Relaxed point defects in La2SiAl3 (Pmm2)

Each is one defect in a periodic cell, named by the atoms that it adds and removes. Nearby atoms may have rearranged, and its site needn't be the most stable one. Unless it was free, the lattice is the bulk crystal's, which may come from another functional.

One interstitial H atom (Al6HLa4Si2), relaxed in r2SCAN with the lattice free:
13
Lattice="4.4506 4.35 0.0035 0 8.7 0 0.006 -21.75 7.5178" pbc="T T T"
La 0.068 4.273 0.04
La 0.046 -0.077 0.107
Al 2.274 2.097 1.337
Al 2.274 6.448 1.337
Si 2.328 -0.077 2.541
Si 2.268 -4.427 2.564
La 0.046 -10.879 3.79
La 0.046 -6.675 3.79
Al 2.32 -8.777 5.023
Al 2.099 -4.427 5.022
H 0.472 -8.777 5.071
Al 2.346 -15.28 6.316
Al 2.346 -10.975 6.316
